Relaxed point defects in LiErW2O8 (P2/c)

Each is one defect in a periodic cell, named by the atoms that it adds and removes. Nearby atoms may have rearranged, and its site needn't be the most stable one. Unless it was free, the lattice is the bulk crystal's, which may come from another functional.

W in place of one O atom (Er8Li8O63W17, charge +7, atomic moments summing to 1 μB), loosely relaxed in r2SCAN:
96
Lattice="0.6107 5.8453 9.8773 -0.6107 5.8453 -9.8773 -9.939 5.8453 0.0898" pbc="T T T"
O -10.215 11.138 -8.758
O -7.604 9.625 -8.745
O -4.993 8.097 -8.493
Li -1.706 7.4 -7.356
Er -9.339 9.812 -7.297
O -3.248 8.171 -6.234
O -5.766 9.158 -6.034
O -7.987 11.045 -6.002
O -0.571 6.35 -5.899
W -4.744 7.709 -5.501
W -8.873 12.683 -5.182
W -6.453 10.687 -4.756
W -1.291 4.753 -4.533
O -7.065 6.552 -4.18
O -7.254 12.222 -4.035
O -4.89 10.964 -3.906
O -2.256 6.294 -3.818
O -9.452 7.976 -3.831
O -9.627 10.781 -3.762
O -4.578 7.691 -3.688
O -7.102 9.447 -3.689
O -9.353 13.649 -3.748
O -4.865 5.022 -3.605
O -2.21 9.571 -3.596
O -2.176 3.579 -3.54
W -3.814 6.105 -2.632
Er -1.079 7.958 -2.51
Li -3.831 10.188 -2.376
Er -6.705 7.734 -2.326
Er -6.595 13.417 -2.306
Li -8.769 10.051 -2.16
O -0.583 3.627 -1.371
O -3.128 7.667 -1.429
O -2.886 5.134 -1.282
O -5.589 9.494 -1.33
O -0.49 9.631 -1.301
O -7.714 5.473 -1.189
O -5.246 6.436 -1.187
O -7.653 11.374 -1.208
O -0.471 6.47 -1.016
O -8.31 8.143 -1.022
O -2.771 11.127 -0.998
O -8.255 13.978 -1.018
O -5.269 12.388 -0.906
W -6.349 4.82 -0.163
W -1.231 4.768 -0.219
W -6.238 10.684 -0.161
W -1.27 10.654 -0.068
W -3.802 6.964 0.213
W -3.719 12.747 0.213
W -8.794 12.776 0.2
W -8.777 6.981 0.302
O -4.738 5.407 0.891
O -9.633 11.014 0.914
O -2.311 6.397 1.023
O -7.145 6.503 1.006
O -6.979 9.611 1.038
O -4.706 11.069 0.971
O -1.959 3.759 1.051
O -1.881 9.428 1.106
O -7.276 12.272 1.092
O -4.427 8.215 1.254
O -2.34 12.061 1.315
O -9.496 13.838 1.437
O -9.468 8.064 1.511
Li -6.323 13.723 1.915
Er -3.572 4.3 2.402
Er -3.514 10.027 2.44
Li -6.042 7.306 2.488
Li -1.151 7.53 2.515
Er -8.588 9.909 2.498
O -7.631 8.024 3.569
O -2.835 8.071 3.64
O -7.649 13.87 3.553
O -4.769 6.046 3.718
O 0.18 6.332 3.748
O -0.651 9.738 3.76
O -4.463 11.897 3.786
O -0.165 3.636 3.941
O -2.358 5.248 3.927
O -5.162 9.441 3.908
O -7.406 10.961 4.043
W -3.367 6.854 4.805
W -8.271 12.726 4.754
W -0.842 4.812 5.084
W -5.908 10.522 5.082
O -1.799 6.528 5.849
O -4.188 7.783 6.099
O -9.306 11.249 6.152
O -6.595 9.483 6.306
Er -0.59 7.549 7.359
Li -3.288 9.027 7.491
Li -8.234 10.273 7.517
O -5.006 9.466 8.632
O -2.348 7.905 8.818
O 0.216 6.488 9.024

W in place of one O atom (Er8Li8O63W17, charge -1, atomic moments summing to 0.9 μB), loosely relaxed in r2SCAN:
96
Lattice="0.6107 5.8453 9.8773 -0.6107 5.8453 -9.8773 -9.939 5.8453 0.0898" pbc="T T T"
O -7.424 9.512 -8.787
O -10.241 11.093 -8.842
O -5.076 8.005 -8.503
Er -9.066 9.911 -7.385
O -3.282 8.1 -6.289
O -5.957 9.516 -5.925
O -3.145 5.183 -5.779
O -8.081 11.057 -5.84
W -1.652 7.935 -5.025
W -9.155 12.612 -4.988
W -1.359 4.919 -4.897
W -4.013 6.82 -4.942
W -6.556 10.659 -4.654
O -7.425 12.317 -3.861
O -5.023 5.376 -3.755
O -9.69 7.924 -3.785
O -4.667 8.028 -3.789
O -5.004 11.155 -3.771
O -2.378 6.458 -3.731
O -9.815 11.138 -3.681
O -9.894 13.9 -3.706
O -2.087 3.758 -3.58
O -2.305 9.361 -3.605
O -7.243 9.498 -3.489
Li -3.679 4.433 -2.563
Er -6.344 7.63 -2.458
Li -3.881 10.088 -2.495
Er -6.339 13.543 -2.467
Li -8.829 10.096 -2.34
Er -1.41 7.666 -2.151
O -5.487 9.485 -1.331
O -0.528 9.532 -1.272
O -0.554 3.643 -1.23
O -7.728 5.299 -1.101
O -8.023 7.98 -1.082
O -2.782 11.17 -1.096
O -2.693 5.398 -1.048
O -7.729 11.074 -0.966
O -7.983 13.756 -0.988
O -0.263 6.417 -0.875
O -5.309 6.496 -0.888
O -3.158 8.068 -0.947
O -5.342 12.3 -0.923
W -6.213 4.804 -0.166
W -1.241 4.791 -0.072
W -6.179 10.576 -0.117
W -1.286 10.683 -0.132
W -8.715 6.889 0.159
W -3.766 12.744 0.166
W -3.743 6.906 0.293
W -8.624 12.687 0.298
O -4.644 5.219 1.002
O -4.602 11.032 0.983
O -7.246 6.321 1.148
O -6.768 9.426 1.128
O -1.937 9.596 1.132
O -9.593 11.022 1.123
O -2.222 12.272 1.079
O -1.984 3.709 1.16
O -2.202 6.416 1.178
O -7.15 12.12 1.246
O -9.421 8.059 1.295
O -9.346 13.858 1.428
O -4.447 8.005 1.49
Li -1.305 2.039 1.97
Li -1.061 7.462 2.511
Er -8.42 9.772 2.511
Er -3.717 4.005 2.573
Li -6.148 7.279 2.621
Er -3.59 9.901 2.586
Li -6.016 13.156 2.588
O -0.259 3.562 3.61
O -7.856 7.853 3.607
O -2.688 8.003 3.651
O -0.258 9.629 3.683
O -7.729 13.852 3.658
O 0.019 6.304 3.803
O -4.912 12.133 3.83
O -4.892 6.324 3.876
O -5.292 9.465 3.912
O -2.5 5.173 3.969
O -7.47 11.039 4.016
W -3.389 6.855 4.821
W -8.419 12.706 4.825
W -0.906 4.734 5.018
W -5.89 10.661 5.107
O -1.842 6.381 5.938
O -6.836 12.317 5.927
O -9.333 11.02 6.039
O -4.008 7.983 6.069
O -6.589 9.545 6.326
Er -0.881 7.79 7.338
Li -8.259 10.09 7.426
O -4.872 9.542 8.537
O -2.527 8.019 8.799
O 0.246 6.498 8.862

W in place of one O atom (Er8Li8O63W17, charge -3, atomic moments summing to 0.9 μB), loosely relaxed in r2SCAN:
96
Lattice="0.6107 5.8453 9.8773 -0.6107 5.8453 -9.8773 -9.939 5.8453 0.0898" pbc="T T T"
O -10.25 11.087 -8.936
O -7.56 9.552 -8.679
O -5.07 7.988 -8.494
Li -1.702 7.442 -7.754
Er -9.345 9.989 -7.232
O -0.692 6.351 -6.347
O -3.15 7.992 -6.241
O -5.855 9.48 -5.955
O -8.012 11.077 -5.91
W -1.45 7.84 -5.049
W -3.783 6.689 -4.859
W -9.118 12.603 -4.924
W -1.667 5.103 -4.805
W -6.518 10.644 -4.733
O -9.749 11.006 -3.951
O -7.369 12.314 -3.866
O -4.962 11.099 -3.82
O -4.966 5.294 -3.747
O -9.656 7.998 -3.686
O -2.207 9.35 -3.656
O -7.169 9.466 -3.558
O -9.799 13.878 -3.597
O -2.214 3.902 -3.497
O -4.389 7.848 -3.515
Li -3.882 9.9 -2.627
Er -6.247 7.606 -2.471
Li -8.854 9.974 -2.549
Er -6.4 13.647 -2.488
Li -3.792 4.45 -2.437
Er -1.59 7.614 -2.214
O -5.511 9.525 -1.384
O -0.531 3.718 -1.289
O -0.612 9.481 -1.335
O -7.746 5.284 -1.062
O -2.644 5.488 -1.118
O -8.003 7.974 -1.132
O -2.809 11.183 -1.149
O -7.765 11.136 -1.029
O -5.364 12.349 -0.962
O -8.014 13.837 -0.967
O -5.299 6.434 -0.865
O -0.294 6.509 -0.866
O -3.186 8.092 -0.841
W -6.217 10.64 -0.198
W -1.303 10.679 -0.21
W -6.274 4.772 -0.053
W -1.199 4.832 -0.076
W -8.701 6.885 0.1
W -3.774 12.75 0.144
W -3.767 6.841 0.314
W -8.654 12.76 0.312
O -4.621 11.046 0.925
O -4.641 5.127 1.047
O -2.229 12.268 1.018
O -1.924 3.677 1.085
O -7.222 6.379 1.116
O -6.787 9.498 1.064
O -1.949 9.615 1.078
O -9.558 11.025 1.097
O -2.234 6.332 1.193
O -7.151 12.192 1.203
O -9.373 8.048 1.277
O -4.536 7.896 1.519
O -9.375 13.886 1.478
Er -3.674 9.786 2.469
Er -3.554 3.904 2.587
Er -8.354 9.72 2.559
Li -6.191 7.188 2.676
Li -6.012 13.285 2.69
Li -0.965 7.869 2.878
O -2.771 7.985 3.648
O -0.227 3.66 3.654
O -7.734 7.916 3.715
O -7.727 13.931 3.72
O -5.364 9.487 3.834
O -0.416 9.552 3.763
O -4.912 6.31 3.889
O 0.013 6.415 3.9
O -2.65 10.952 3.894
O -2.488 5.183 3.993
O -7.52 11.114 4.024
O -4.983 12.168 3.962
W -3.411 6.826 4.844
W -8.394 12.784 4.895
W -0.837 4.833 5.047
W -5.839 10.748 5.03
O -1.84 6.429 5.959
O -6.829 12.351 5.974
O -4.025 7.954 6.1
O -9.31 11.106 6.129
O -6.558 9.613 6.295
Er -0.904 7.863 7.331
Li -8.304 9.899 7.335
O -4.915 9.511 8.645
O 0.221 6.53 8.818
O -2.539 8.052 8.793

W in place of one Li atom (Er8Li7O64W17, charge +5), loosely relaxed in r2SCAN:
96
Lattice="0.6107 5.8453 9.8773 -0.6107 5.8453 -9.8773 -9.939 5.8453 0.0898" pbc="T T T"
O -10.142 11.084 -8.865
O -7.536 9.569 -8.808
O -2.67 6.739 -8.494
O -5.036 8.041 -8.433
W -1.716 7.863 -7.388
Er -9.2 9.757 -7.354
O -0.758 6.727 -6.298
O -3.267 8.025 -6.242
O -5.988 9.453 -6.025
O -8.213 11.089 -5.868
O -3.219 5.237 -5.839
W -8.936 12.795 -5.025
W -4.148 6.905 -4.94
W -6.589 10.598 -4.789
W -1.696 4.794 -4.743
O -7.408 12.4 -3.999
O -2.542 6.497 -3.925
O -5.065 11.065 -3.878
O -10.105 11.401 -3.891
O -9.586 13.965 -3.86
O -4.71 8.148 -3.801
O -5.004 5.463 -3.749
O -2.185 9.388 -3.72
O -2.285 3.636 -3.551
O -7.328 9.541 -3.569
Li -3.978 9.882 -2.67
Er -1.261 7.599 -2.507
Li -3.909 4.306 -2.39
Er -6.403 7.721 -2.409
Er -6.385 13.566 -2.415
Li -8.856 10.101 -2.316
O -0.535 9.496 -1.375
O -5.444 9.537 -1.283
O -0.649 3.544 -1.211
O -7.743 5.486 -1.087
O -2.925 7.94 -1.081
O -2.788 5.216 -1.037
O -0.363 6.305 -0.961
O -5.278 6.524 -0.962
O -8.046 8.164 -0.998
O -7.684 11.094 -0.986
O -8.11 13.735 -1.035
O -2.625 11.447 -0.931
O -5.351 12.41 -0.835
W -1.113 10.651 -0.175
W -6.238 4.83 -0.141
W -1.291 4.755 -0.099
W -6.169 10.607 -0.068
W -8.606 6.922 0.131
W -3.71 6.894 0.124
W -3.816 12.799 0.182
W -8.707 12.655 0.261
O -4.709 5.235 0.932
O -4.542 11.088 1.015
O -7.16 6.461 1.121
O -1.873 9.699 1.109
O -9.652 11.012 1.079
O -2.305 6.196 1.168
O -6.778 9.474 1.174
O -4.376 8.024 1.324
O -7.243 12.124 1.266
O -1.827 3.548 1.351
O -9.488 8.034 1.431
O -9.459 13.8 1.394
Er -3.751 4.179 2.498
Li -1.106 7.119 2.478
Li -6.027 7.427 2.451
Er -3.559 9.766 2.515
Er -8.402 10.029 2.539
Li -6.082 13.288 2.574
O -0.387 3.545 3.602
O -7.715 8.048 3.605
O -2.698 7.954 3.646
O -7.774 13.868 3.721
O 0.106 6.178 3.773
O -4.91 6.269 3.768
O -0.338 9.688 3.842
O -4.977 12.306 3.933
O -2.495 5.164 3.952
O -5.216 9.564 3.972
O -7.429 11.076 4.104
W -3.442 6.801 4.775
W -8.434 12.729 4.911
W -0.921 4.757 5.055
W -5.906 10.666 5.182
O -1.834 6.311 5.897
O -6.867 12.358 6.002
O -4.046 7.866 6.078
O -9.358 11.044 6.077
O -9.232 13.761 6.117
O -6.587 9.549 6.376
Er -0.947 7.585 7.475
Li -8.215 10.192 7.453
O -4.959 9.557 8.537
O 0.353 6.507 8.887
O -2.585 8.141 8.891

W in place of one Li atom (Er8Li7O64W17, charge +4, atomic moments summing to 1 μB), loosely relaxed in r2SCAN:
96
Lattice="0.6107 5.8453 9.8773 -0.6107 5.8453 -9.8773 -9.939 5.8453 0.0898" pbc="T T T"
O -10.127 11.083 -8.882
O -7.532 9.581 -8.796
O -2.684 6.776 -8.528
O -5.054 8.038 -8.44
W -1.717 7.875 -7.411
Er -9.202 9.776 -7.345
O -0.738 6.701 -6.193
O -3.307 8.012 -6.202
O -6.022 9.487 -6.021
O -8.23 11.089 -5.855
O -3.233 5.246 -5.832
W -8.997 12.806 -5.062
W -4.158 6.919 -4.953
W -6.619 10.609 -4.751
W -1.689 4.823 -4.736
O -7.44 12.368 -3.995
O -2.578 6.489 -3.894
O -5.079 11.077 -3.864
O -4.73 8.144 -3.785
O -10.127 11.404 -3.82
O -9.568 13.975 -3.84
O -5.041 5.45 -3.737
O -2.191 9.384 -3.718
O -2.288 3.644 -3.564
O -7.328 9.513 -3.551
Li -4.002 9.817 -2.721
Er -1.247 7.569 -2.524
Li -3.924 4.321 -2.401
Er -6.402 7.666 -2.411
Er -6.408 13.544 -2.441
Li -8.83 9.995 -2.232
O -0.532 9.501 -1.385
O -5.442 9.524 -1.292
O -0.637 3.559 -1.237
O -7.712 5.488 -1.099
O -2.917 7.95 -1.091
O -2.78 5.23 -1.043
O -5.253 6.51 -0.961
O -8.028 8.175 -1.008
O -7.673 11.097 -0.984
O -8.096 13.742 -1.02
O -0.347 6.32 -0.95
O -2.611 11.472 -0.949
O -5.345 12.405 -0.852
W -1.102 10.669 -0.192
W -6.219 4.83 -0.133
W -1.284 4.754 -0.102
W -6.152 10.604 -0.08
W -8.587 6.93 0.134
W -3.684 6.899 0.122
W -3.812 12.809 0.171
W -8.699 12.657 0.269
O -4.674 5.223 0.936
O -4.524 11.087 0.999
O -2.26 6.241 1.148
O -7.121 6.462 1.105
O -1.869 9.726 1.097
O -9.633 11.004 1.074
O -6.753 9.476 1.172
O -1.838 3.584 1.316
O -4.359 8.026 1.323
O -7.23 12.123 1.267
O -9.418 8.005 1.437
O -9.451 13.802 1.405
Er -3.76 4.136 2.517
Li -1.1 7.149 2.476
Li -6.024 7.435 2.454
Er -3.548 9.776 2.517
Er -8.39 10.004 2.524
Li -6.118 13.278 2.599
O -0.391 3.551 3.598
O -2.695 7.957 3.644
O -7.696 8.062 3.611
O -7.781 13.865 3.714
O 0.076 6.2 3.778
O -4.916 6.292 3.776
O -0.336 9.705 3.848
O -5.007 12.302 3.941
O -2.512 5.159 3.955
O -5.221 9.57 3.953
O -7.451 11.074 4.093
W -3.449 6.806 4.771
W -8.45 12.725 4.902
W -0.931 4.749 5.051
W -5.915 10.663 5.174
O -1.838 6.309 5.897
O -6.89 12.342 5.997
O -4.051 7.873 6.075
O -9.363 11.037 6.065
O -9.233 13.757 6.119
O -6.592 9.537 6.366
Li -8.209 10.163 7.445
Er -0.953 7.598 7.471
O -4.964 9.543 8.541
O 0.372 6.517 8.874
O -2.589 8.158 8.883

W in place of one Er atom (Er7Li8O64W17, charge +3), loosely relaxed in r2SCAN:
96
Lattice="0.6107 5.8453 9.8773 -0.6107 5.8453 -9.8773 -9.939 5.8453 0.0898" pbc="T T T"
O -7.523 9.626 -8.808
O -10.189 11.108 -8.834
O -5.081 7.989 -8.51
Li -1.81 7.388 -7.377
Er -9.141 9.871 -7.334
O -3.39 8.075 -6.193
O -0.623 6.486 -5.984
O -5.962 9.569 -5.991
O -0.834 3.8 -5.945
O -3.113 5.246 -5.84
O -8.16 11.132 -5.808
W -4.084 6.918 -5.039
W -9.033 12.81 -5.014
W -1.565 4.869 -4.725
W -6.57 10.646 -4.695
O -2.537 6.519 -3.907
O -7.447 12.365 -3.913
O -5.01 5.184 -3.834
O -4.849 7.927 -3.784
O -9.67 7.99 -3.756
O -5.047 11.15 -3.786
O -9.594 13.982 -3.781
O -2.159 9.414 -3.708
O -10.053 11.39 -3.626
O -2.213 3.704 -3.547
O -7.281 9.508 -3.528
Li -3.893 4.22 -2.454
Er -1.251 7.551 -2.459
Er -6.286 13.519 -2.45
Er -6.565 7.56 -2.421
Li -3.905 10.05 -2.428
Li -8.911 10.169 -2.344
O -0.508 9.488 -1.355
O -0.558 3.638 -1.246
O -5.652 9.399 -1.167
O -2.764 5.197 -1.077
O -7.687 5.508 -1.137
O -2.969 7.927 -1.109
O -2.76 11.091 -1.067
O -5.275 6.52 -0.971
O -8.146 8.095 -0.987
O -8.025 13.854 -1.049
O -7.795 11.119 -0.931
O -5.353 12.202 -0.926
O -0.292 6.357 -0.763
W -6.213 4.858 -0.167
W -1.224 10.613 -0.178
W -1.324 4.757 -0.094
W -6.254 10.629 -0.06
W -3.717 6.921 0.162
W -3.758 12.68 0.219
W -8.6 12.784 0.238
W -8.703 6.936 0.255
O -4.655 5.242 0.95
O -4.679 11.004 1.023
O -2.232 6.33 1.121
O -7.181 6.464 1.138
O -1.811 9.514 1.115
O -7.098 12.31 1.146
O -1.918 3.649 1.177
O -2.27 12.169 1.163
O -4.399 8.086 1.311
O -7.073 9.644 1.355
O -9.461 10.863 1.364
O -9.371 13.856 1.428
O -9.332 8.138 1.515
Li -1.122 7.439 2.402
Er -3.667 4.017 2.488
W -8.587 9.739 2.546
Er -3.494 9.884 2.494
Li -5.996 7.534 2.554
Li -6.05 13.243 2.559
O -0.133 3.818 3.638
O -2.7 8.007 3.624
O -7.799 8.147 3.595
O -7.721 13.842 3.644
O -7.675 10.857 3.713
O -0.083 6.474 3.845
O -5.267 9.484 3.785
O -4.941 6.398 3.87
O -4.94 12.158 3.857
O -2.528 5.179 3.979
W -3.426 6.866 4.775
W -8.502 12.766 4.825
W -0.95 4.812 5.078
W -5.85 10.588 5.071
O -6.874 12.183 5.749
O -1.821 6.373 5.935
O -9.326 11.108 6.01
O -3.989 7.975 6.069
O -6.596 9.463 6.226
Er -0.84 7.695 7.45
Li -8.236 10.031 7.391
O -4.941 9.545 8.533
O -2.543 7.927 8.811
O 0.245 6.499 8.941

W in place of one Er atom (Er7Li8O64W17, charge +2, atomic moments summing to 1 μB), loosely relaxed in r2SCAN:
96
Lattice="0.6107 5.8453 9.8773 -0.6107 5.8453 -9.8773 -9.939 5.8453 0.0898" pbc="T T T"
O -7.526 9.62 -8.804
O -10.185 11.11 -8.825
O -5.077 7.997 -8.511
Li -1.792 7.421 -7.383
Er -9.145 9.857 -7.332
O -3.396 8.063 -6.199
O -0.628 6.483 -5.987
O -5.96 9.573 -5.997
O -3.116 5.236 -5.843
O -8.163 11.132 -5.818
W -4.091 6.904 -5.045
W -9.035 12.82 -5.026
W -1.565 4.863 -4.723
W -6.572 10.652 -4.703
O -2.543 6.506 -3.909
O -7.448 12.364 -3.923
O -5.024 5.194 -3.843
O -4.845 7.928 -3.797
O -9.662 7.982 -3.759
O -5.057 11.152 -3.783
O -9.593 13.972 -3.77
O -2.184 9.41 -3.684
O -2.218 3.694 -3.551
O -10.058 11.374 -3.63
O -7.281 9.511 -3.537
Li -3.894 4.239 -2.455
Er -1.268 7.568 -2.469
Er -6.546 7.575 -2.414
Li -3.9 10.061 -2.429
Er -6.302 13.509 -2.441
Li -8.902 10.157 -2.341
O -0.563 3.632 -1.261
O -0.509 9.493 -1.342
O -5.624 9.402 -1.196
O -2.758 5.208 -1.065
O -7.682 5.496 -1.138
O -2.97 7.932 -1.096
O -2.749 11.104 -1.068
O -5.267 6.509 -0.969
O -8.143 8.092 -1
O -7.777 11.127 -0.958
O -8.038 13.841 -1.042
O -5.337 12.222 -0.926
O -0.306 6.367 -0.791
W -6.217 4.853 -0.164
W -1.221 10.621 -0.166
W -1.302 4.75 -0.092
W -6.248 10.62 -0.069
W -3.71 6.91 0.166
W -3.751 12.69 0.214
W -8.614 12.76 0.241
W -8.701 6.949 0.261
O -4.656 5.234 0.956
O -4.658 11.01 1.009
O -2.232 6.322 1.133
O -7.173 6.459 1.134
O -1.816 9.523 1.124
O -7.102 12.307 1.142
O -1.916 3.641 1.171
O -2.26 12.18 1.162
O -4.396 8.071 1.319
O -7.021 9.655 1.321
O -9.479 10.869 1.287
O -9.378 13.844 1.429
O -9.321 8.144 1.498
Li -1.124 7.428 2.411
Er -3.656 4.02 2.491
Li -6.008 7.536 2.549
W -8.578 9.782 2.541
Er -3.51 9.882 2.496
Li -6.052 13.235 2.554
O -2.703 8.012 3.626
O -7.804 8.154 3.607
O -7.718 13.832 3.646
O -0.182 3.825 3.674
O -0.079 6.472 3.846
O -5.271 9.477 3.794
O -7.652 10.862 3.798
O -4.942 12.153 3.844
O -4.943 6.398 3.87
O -0.227 9.64 3.928
O -2.546 5.18 3.994
W -3.426 6.872 4.782
W -8.494 12.745 4.825
W -0.948 4.789 5.075
W -5.877 10.582 5.071
O -6.863 12.196 5.778
O -1.836 6.39 5.93
O -9.346 11.12 6.039
O -4.006 7.976 6.074
O -6.599 9.457 6.241
Er -0.834 7.675 7.436
Li -8.243 10.037 7.392
O -4.939 9.539 8.54
O -2.526 7.936 8.809
O 0.249 6.502 8.949

One interstitial Li atom (Er20Li21O160W40, charge +1), relaxed in r2SCAN:
241
Lattice="-9.3284 5.8453 9.9671 -10.5497 5.8453 -9.7875 -4.3588 -11.6907 9.9222" pbc="T T T"
O -10.209 5.212 -8.841
Er -9.146 4.034 -7.332
O -10.826 3.69 -5.934
O -13.063 5.206 -5.775
W -13.976 6.889 -4.976
W -11.474 4.786 -4.675
O -12.376 0.611 -3.886
O -12.397 6.471 -3.868
O -9.644 2.159 -3.751
O -4.677 2.158 -3.799
O -14.95 5.33 -3.689
O -9.982 5.329 -3.731
O -14.632 8.009 -3.739
O -12.18 3.655 -3.494
O -7.207 3.66 -3.527
Li -13.788 -1.571 -2.374
Er -11.334 1.814 -2.373
Er -6.359 1.803 -2.409
Li -13.802 4.291 -2.356
Li -8.849 4.283 -2.401
Er -16.292 7.644 -2.325
O -10.485 -2.195 -1.259
O -15.429 3.662 -1.222
O -10.472 3.665 -1.244
O -13.008 -3.703 -0.994
O -12.68 -0.522 -1.015
O -7.713 -0.515 -1.046
O -13.007 2.154 -0.978
O -8.03 2.164 -1.001
O -12.674 5.326 -1.003
O -10.265 0.621 -0.879
O -5.299 0.621 -0.906
O -15.245 0.631 -0.821
O -15.241 6.47 -0.816
W -11.185 -1.064 -0.073
W -6.217 -1.06 -0.102
W -11.173 4.803 -0.07
W -16.136 4.782 -0.034
W -8.686 1.043 0.232
W -3.715 1.045 0.195
W -13.651 -4.798 0.272
W -13.648 1.052 0.281
W -18.632 6.883 0.333
W -13.651 6.902 0.291
O -9.601 -0.643 1.031
O -4.633 -0.636 1.001
O -9.572 5.232 1.034
O -14.561 -0.631 1.078
O -2.219 0.511 1.137
O -14.559 5.215 1.085
O -12.156 -5.336 1.216
O -16.74 -2.191 1.213
O -11.836 -2.157 1.186
O -6.869 -2.153 1.157
O -12.151 0.513 1.215
O -7.191 0.52 1.182
O -16.748 3.657 1.222
O -11.803 3.711 1.205
O -6.876 3.822 1.21
O -12.15 6.376 1.225
O -16.802 9.527 1.234
O -17.129 0.496 1.299
O -17.149 6.318 1.294
O -9.404 -3.661 1.423
O -9.411 2.159 1.422
O -4.426 2.178 1.374
O -14.35 -3.67 1.457
O -14.345 2.182 1.465
O -19.325 8.023 1.508
O -14.363 8.031 1.469
Li -6.058 -4.293 2.526
Er -3.569 -1.821 2.503
Li -6.057 1.533 2.527
Li -15.977 -4.311 2.607
Li -11.032 -4.294 2.568
Er -13.512 -1.823 2.592
Er -8.551 -1.822 2.55
Li -11.038 1.529 2.574
Li -15.977 1.561 2.612
Er -13.499 4.028 2.591
Er -8.646 3.965 2.563
Er -18.377 4.096 2.61
Li -15.999 7.4 2.611
O -2.717 -3.669 3.625
O -12.662 -3.664 3.715
O -7.691 -3.663 3.679
O -12.663 2.176 3.715
O -7.685 2.176 3.676
O -4.9 -5.363 3.845
O -17.614 -3.684 3.757
O -17.605 2.215 3.752
O -17.618 8.043 3.768
O -9.895 -5.322 3.922
O -5.248 -2.161 3.904
O -9.891 0.509 3.917
O -4.924 0.515 3.868
O -14.862 -5.331 3.961
O -10.227 -2.161 3.95
O -15.216 -2.139 3.971
O -14.867 0.521 3.958
O -20.132 3.713 3.955
O -15.184 3.708 3.99
O -10.276 3.663 3.966
O -19.82 6.383 4.004
O -14.863 6.377 3.969
O -12.45 -6.477 4.104
O -7.487 -6.472 4.061
O -17.449 -0.614 4.142
O -12.455 -0.638 4.102
O -7.481 -0.638 4.055
O -12.458 5.22 4.107
O -17.399 5.243 4.153
W -3.414 -4.805 4.803
W -13.365 -4.791 4.9
W -8.399 -4.79 4.861
W -8.395 1.045 4.858
W -18.328 1.088 4.917
W -13.368 1.051 4.9
W -18.324 6.917 4.95
W -13.365 6.909 4.903
W -10.866 -6.901 5.21
W -5.906 -6.904 5.172
W -10.871 -1.062 5.209
W -5.898 -1.062 5.159
W -15.846 -1.044 5.244
W -10.885 4.786 5.225
W -20.778 4.791 5.257
W -15.822 4.8 5.259
O -11.781 -5.213 6.009
O -6.803 -5.217 5.963
O -16.753 0.645 6.032
O -11.784 0.625 6.007
O -6.812 0.621 5.962
O -11.771 6.478 6.005
O -4.391 -6.378 6.088
O -9.038 -3.695 6.13
O -4.063 -3.709 6.061
O -9.373 -0.525 6.149
O -9.04 2.146 6.116
O -9.355 5.31 6.114
O -16.746 6.481 6.061
O -9.37 -6.363 6.153
O -14.013 -3.688 6.154
O -19.317 -0.508 6.241
O -14.348 -0.524 6.185
O -18.966 2.165 6.197
O -14.013 2.15 6.157
O -19.293 5.318 6.212
O -14.328 5.333 6.2
O -6.603 -2.189 6.343
O -6.611 3.633 6.314
O -6.608 -8.029 6.358
O -16.553 -2.178 6.421
O -11.571 -2.192 6.396
O -21.482 3.642 6.419
O -16.538 3.67 6.432
O -11.583 3.663 6.411
Li -8.235 -7.41 7.491
Er -15.691 -4.025 7.549
Er -10.726 -4.031 7.514
Er -5.744 -4.022 7.457
Li -13.211 -1.561 7.53
Li -8.248 -1.573 7.497
Er -15.701 1.822 7.548
Er -10.716 1.804 7.511
Li -13.213 4.281 7.548
Li -8.243 4.272 7.484
Li -18.178 -1.565 7.576
Er -20.652 1.811 7.587
Li -18.173 4.287 7.576
O -4.879 -8.026 8.557
O -9.868 3.649 8.634
O -9.856 -8.052 8.655
O -19.813 -2.192 8.712
O -14.849 -2.178 8.669
O -9.884 -2.199 8.677
O -14.844 3.655 8.684
O -7.101 -0.542 8.836
O -7.428 -9.546 8.859
O -12.064 -6.352 8.854
O -7.113 -6.385 8.858
O -17.374 -3.695 8.945
O -12.41 -3.678 8.904
O -7.418 -3.715 8.875
O -17.056 -0.513 8.906
O -12.082 -0.534 8.891
O -7.429 2.127 8.858
O -17.38 2.159 8.946
O -12.402 2.152 8.893
O -12.072 5.319 8.878
O -9.643 -5.237 9.029
O -22.012 -0.532 8.954
O -14.636 0.635 9.043
O -9.671 0.609 9.025
O -14.628 -5.196 9.066
O -19.607 0.627 9.096
W -5.582 -6.908 9.745
W -10.577 -6.881 9.774
W -10.596 -1.06 9.845
W -15.561 -1.046 9.843
W -10.573 4.78 9.815
W -20.516 -1.064 9.898
W -13.053 -4.756 10.183
W -8.061 -4.789 10.152
W -18.026 1.06 10.204
W -13.057 1.065 10.155
O -9.007 -0.634 10.935
O -9.031 -6.45 11.01
O -18.933 -0.632 11.002
O -13.982 -0.608 10.95
O -11.523 -5.239 11.097
O -16.196 -2.142 11.111
O -11.237 -2.143 11.143
O -16.527 0.525 11.139
O -11.562 0.526 11.102
O -11.217 3.684 11.076
O -8.754 -3.622 11.301
O -13.76 2.192 11.338
O -13.772 -3.629 11.351
Er -7.822 -7.72 12.399
Li -10.41 -6.089 12.443
Li -10.413 1.561 12.441
Li -15.398 -4.276 12.493
Li -10.405 -3.494 12.458
Er -17.872 -1.808 12.514
Er -12.989 -1.75 12.488
O -17.021 -3.655 13.641
O -12.068 -3.622 13.591
O -9.599 -7.864 13.75
O -14.255 -5.336 13.814
O -9.309 -5.234 13.789
O -11.805 -6.452 13.882
O -14.619 -2.179 13.881
O -19.547 -2.149 13.916
O -11.82 -0.634 13.958
W -12.767 -4.786 14.741
W -10.258 -6.884 15.115
O -11.185 -5.24 15.861
O -13.4 -3.709 16.021
Er -15.077 -4.032 17.436
O -14.019 -5.224 18.929
